Relaxed surfaces of SnCd3Na2O6 (Fddd)

Miller indices refer to the conventional cell with roughly a = 6.6 Å, b = 9.3 Å, c = 19.7 Å. A slab's termination, or an adsorbate's site, needn't be the most stable one. Unless it was free, the lattice is the bulk crystal's, which may come from another functional.

A (103) slab (30 Cd, 20 Na, 60 O and 10 Sn atoms), relaxed in r2SCAN:
120
Lattice="9.3326 0 0 0 13.8884 0 0 0 24.425" pbc="T T F"
O 5.476 0.08 7.526
O 3.334 2.171 7.524
O 8.339 2.16 7.544
Na 5.845 2.379 7.461
Na 8.18 4.652 7.459
O 3.198 6.942 7.48
O 8.523 7.024 7.526
O 1.332 9.116 7.524
O 5.66 9.104 7.544
Na 8.154 9.323 7.461
Na 5.819 11.597 7.459
O 1.469 13.886 7.48
Cd 8.215 0.029 7.568
Cd 1.162 2.326 7.578
Cd 3.48 4.622 7.641
O 1.255 4.869 7.629
Cd 5.784 6.973 7.568
Cd 3.504 9.271 7.578
Cd 1.186 11.566 7.641
O 3.412 11.813 7.629
Sn 3.483 0.077 7.732
O 5.731 4.798 7.743
Sn 1.184 7.022 7.732
O 8.268 11.743 7.743
O 3.57 0.006 9.797
O 7.923 4.705 9.849
O 1.096 6.95 9.797
O 6.076 11.649 9.849
Na 1.14 0.073 9.938
Cd 5.854 0.09 9.863
Na 3.504 2.388 9.912
Cd 8.168 2.361 9.871
O 5.904 2.566 9.913
Cd 1.095 4.662 9.898
O 3.776 4.705 9.899
Sn 5.849 4.696 9.891
O 5.923 6.816 9.869
Na 3.527 7.017 9.938
Cd 8.145 7.034 9.863
Na 1.163 9.333 9.912
Cd 5.831 9.305 9.871
O 8.095 9.51 9.913
O 0.891 11.649 9.899
Cd 3.572 11.606 9.898
Sn 8.15 11.64 9.891
O 8.076 13.761 9.869
O 1.105 2.417 10.09
O 3.561 9.362 10.09
O 5.762 4.642 12.036
O 8.236 11.586 12.036
O 1.24 4.549 12.143
O 3.427 11.493 12.143
Cd 3.499 0.094 12.232
Na 8.162 0.068 12.214
Sn 1.164 2.404 12.213
O 3.237 2.404 12.213
Cd 5.864 2.404 12.213
O 8.42 2.404 12.213
Cd 3.499 4.713 12.193
Na 8.162 4.739 12.211
Cd 1.167 7.038 12.232
Na 5.837 7.012 12.214
O 1.43 9.348 12.213
Sn 3.503 9.348 12.213
O 5.579 9.348 12.213
Cd 8.135 9.348 12.213
Cd 1.167 11.657 12.193
Na 5.837 11.683 12.211
O 1.24 0.258 12.282
O 3.427 7.202 12.282
O 5.762 0.165 12.389
O 8.236 7.109 12.389
O 1.105 2.39 14.335
O 3.561 9.334 14.335
Cd 1.095 0.145 14.527
O 3.776 0.102 14.526
Sn 5.849 0.112 14.534
O 5.904 2.241 14.512
Na 3.504 2.419 14.513
Na 1.14 4.734 14.487
O 0.891 7.046 14.526
Cd 3.572 7.089 14.527
Sn 8.15 7.056 14.534
O 8.095 9.186 14.512
Na 1.163 9.363 14.513
Na 3.527 11.678 14.487
O 7.923 0.103 14.576
Cd 8.168 2.447 14.554
Cd 5.854 4.717 14.562
O 3.57 4.801 14.628
O 8.076 4.935 14.556
O 6.076 7.047 14.576
Cd 5.831 9.391 14.554
O 1.096 11.745 14.628
Cd 8.145 11.662 14.562
O 5.923 11.879 14.556
O 5.731 0.009 16.682
Sn 3.483 4.73 16.693
O 8.268 6.953 16.682
Sn 1.184 11.674 16.693
Cd 3.48 0.185 16.784
Cd 1.162 2.481 16.847
O 3.412 6.882 16.796
Cd 1.186 7.129 16.784
Cd 3.504 9.425 16.847
O 1.255 13.827 16.796
O 3.334 2.636 16.901
O 8.339 2.647 16.881
O 5.476 4.727 16.899
O 1.469 4.81 16.945
Cd 8.215 4.778 16.857
O 1.332 9.58 16.901
O 5.66 9.592 16.881
Cd 5.784 11.722 16.857
O 8.523 11.671 16.899
O 3.198 11.754 16.945
Na 8.18 0.155 16.966
Na 5.845 2.428 16.964
Na 5.819 7.099 16.966
Na 8.154 9.372 16.964

A (001) slab (12 Cd, 8 Na, 24 O and 4 Sn atoms), relaxed in r2SCAN:
48
Lattice="5.6897 0 0 -1.9642 5.3399 0 0 0 32.9617" pbc="T T F"
Na -1.473 4.005 7.403
O 4.063 0.001 7.616
Cd 2.354 1.335 7.588
O 0.645 2.669 7.616
Cd -0.491 1.335 9.022
O 3.117 2.85 9.067
Sn 1.372 4.005 9.057
O -0.374 5.16 9.067
O 0.425 2.783 10.551
O 2.318 5.227 10.551
Cd -1.473 4.005 10.742
Na 2.354 1.335 10.752
Cd -0.491 1.335 12.35
Na 1.372 4.005 12.34
O 1.401 0.114 12.528
O 3.307 2.556 12.528
O 4.048 0.155 14.008
Sn 2.354 1.335 14.012
O 0.659 2.515 14.008
Cd -1.473 4.005 14.015
O 1.54 0.019 15.495
O 3.168 2.651 15.495
Na -0.491 1.335 15.674
Cd 1.372 4.005 15.651
Na 2.354 1.335 17.288
Cd -1.473 4.005 17.31
O 4.385 0.019 17.467
O 0.323 2.651 17.467
Sn -0.491 1.335 18.949
Cd 1.372 4.005 18.947
O 1.203 0.155 18.954
O 3.504 2.515 18.954
O 4.245 0.114 20.433
O 0.462 2.556 20.433
Cd 2.354 1.335 20.612
Na -1.473 4.005 20.621
Na -0.491 1.335 22.209
Cd 1.372 4.005 22.22
O 3.27 2.783 22.411
O -0.527 5.227 22.411
Cd 2.354 1.335 23.94
O 0.272 2.85 23.895
Sn -1.473 4.005 23.904
O 2.471 5.16 23.895
O 1.218 0.001 25.345
O 3.49 2.669 25.345
Cd -0.491 1.335 25.374
Na 1.372 4.005 25.558

A (102) slab (24 Cd, 16 Na, 48 O and 8 Sn atoms), relaxed in r2SCAN:
96
Lattice="9.3326 0 0 4.6663 11.8278 0 0 0 25.5557" pbc="T T F"
Na 8.233 9.64 7.444
O 10.674 9.299 7.496
Cd 12.803 9.431 7.539
O 5.593 9.422 7.559
O 3.174 7.232 7.984
Cd 5.914 7.385 8.044
O 8.445 7.438 8.03
Sn 10.473 7.405 8.2
Na 8.146 5.129 8.444
Cd 3.502 5.13 8.607
O 10.515 5.336 8.565
O 5.775 5.333 8.701
Na 5.87 3.039 8.832
O 3.367 2.879 8.939
Cd 10.463 2.991 8.945
O 8.289 2.838 8.956
O 1.511 0.787 9.25
Cd 8.051 0.774 9.314
O 5.517 0.851 9.314
Sn 3.516 0.88 9.507
Cd 5.829 10.368 9.617
Na 10.473 10.351 9.632
O 8.114 10.587 9.674
O 12.862 10.494 9.833
O 10.411 7.866 10.219
O 5.928 7.762 10.32
Na 3.55 7.985 10.294
Cd 8.132 7.964 10.307
O 3.772 5.723 10.817
Sn 5.849 5.708 10.801
O 7.926 5.695 10.792
Cd 10.432 5.675 10.843
Cd 8.172 3.427 11.241
Na 3.496 3.477 11.295
O 5.903 3.638 11.285
O 10.432 3.538 11.464
O 8.09 1.029 11.616
O 3.564 1.125 11.553
Na 1.132 1.222 11.637
Cd 5.851 1.227 11.629
O 5.577 10.76 11.949
Cd 8.119 10.727 12
O 10.755 10.774 11.974
Sn 12.833 10.783 11.999
Na 5.818 8.489 12.494
Cd 10.513 8.523 12.509
O 12.757 8.707 12.476
O 8.243 8.585 12.639
O 5.756 6.11 12.917
Cd 3.486 6.172 13.047
O 10.575 5.988 13.079
Na 8.181 6.206 13.062
O 3.244 3.921 13.582
O 8.422 3.935 13.607
Sn 10.498 3.912 13.557
Cd 5.88 3.968 13.555
Cd 3.482 1.64 13.927
Na 8.2 1.645 13.918
O 1.243 1.838 13.94
O 5.768 1.742 14.002
O 12.9 11.157 14.092
O 8.096 11.057 14.271
Na 10.503 11.218 14.261
Cd 5.827 11.267 14.315
Cd 3.567 9.02 14.713
O 10.227 8.972 14.739
O 6.073 9 14.764
Sn 8.15 8.987 14.755
Cd 5.867 6.731 15.249
O 8.071 6.933 15.236
Na 10.449 6.71 15.262
O 3.588 6.829 15.337
O 10.47 4.201 15.722
O 5.885 4.108 15.882
Na 3.526 4.344 15.924
Cd 8.17 4.327 15.939
Sn 5.817 1.987 16.049
O 3.815 2.016 16.242
Cd 1.282 2.093 16.242
O 7.822 2.08 16.305
O 1.044 0.029 16.6
Cd 12.868 11.703 16.611
O 10.632 11.816 16.616
Na 8.128 11.656 16.724
O 8.224 9.362 16.855
Cd 10.497 9.565 16.949
O 12.816 9.359 16.99
Na 5.853 9.566 17.112
Sn 3.526 7.29 17.355
O 5.553 7.257 17.526
Cd 8.084 7.31 17.512
O 10.825 7.463 17.571
O 8.406 5.273 17.997
Cd 10.528 5.264 18.017
Na 5.766 5.055 18.111
O 3.324 5.396 18.06

A (113) slab (18 Cd, 12 Na, 36 O and 6 Sn atoms), relaxed in r2SCAN:
72
Lattice="5.6897 0 0 0.1015 12.7146 0 0 0 26.4599" pbc="T T F"
Na 3.047 1.468 7.436
Na 5.037 9.853 7.408
O 3.868 11.955 7.547
Cd 1.158 5.623 7.631
O 0.3 7.574 7.6
O 2.203 3.711 7.744
O 1.337 0.481 8.621
Cd 4.222 7.024 8.641
Cd 0.467 2.719 8.677
O 4.979 4.758 8.668
O 3.204 9.322 8.704
Sn 2.417 11.328 8.72
O 0.661 10.522 9.275
Cd 5.181 12.534 9.341
O 4.195 2.105 9.499
Sn 3.274 4.047 9.54
O 2.496 6.038 9.489
Cd 1.364 8.291 9.496
O 1.604 3.33 10.546
O 3.388 11.673 10.513
Na 2.286 1.104 10.671
Na 0.425 5.344 10.681
Cd 4.175 9.521 10.704
O 5.296 7.56 10.791
O 4.111 4.341 11.518
Cd 5.095 2.335 11.668
Na 3.264 6.584 11.663
O 2.119 8.663 11.744
Na 1.358 10.882 11.683
O 0.378 0.332 11.903
Cd 2.3 3.679 12.71
Sn 0.441 7.892 12.699
O 5.173 9.823 12.7
Cd 4.28 12.143 12.706
O 3.034 1.464 12.838
O 1.263 5.916 12.802
O 4.417 7.145 13.622
O 0.498 2.694 13.658
Cd 5.151 4.93 13.75
Sn 1.321 0.717 13.761
Cd 3.272 9.181 13.754
O 2.379 11.501 13.76
O 1.383 8.278 14.557
O 5.434 12.661 14.716
Na 4.187 2.025 14.797
Cd 2.356 6.274 14.792
Na 0.505 10.442 14.777
O 3.34 4.268 14.942
O 2.155 1.049 15.669
Na 1.336 3.265 15.779
Na 5.165 7.506 15.789
Cd 3.377 11.803 15.756
O 0.157 5.279 15.914
O 4.164 9.65 15.947
Sn 4.177 4.562 16.92
Cd 0.397 0.318 16.964
O 4.955 2.572 16.971
O 3.256 6.504 16.961
Cd 2.372 8.79 17.119
O 1.202 10.802 17.184
Sn 5.135 9.995 17.74
Cd 3.229 1.585 17.819
O 2.472 3.851 17.792
Cd 1.294 5.89 17.783
O 0.424 8.128 17.839
O 4.348 12.002 17.756
O 5.248 4.899 18.716
Cd 0.603 2.986 18.829
O 1.461 1.035 18.86
O 3.685 9.369 18.913
Na 4.404 7.141 19.024
Na 2.515 11.471 19.052
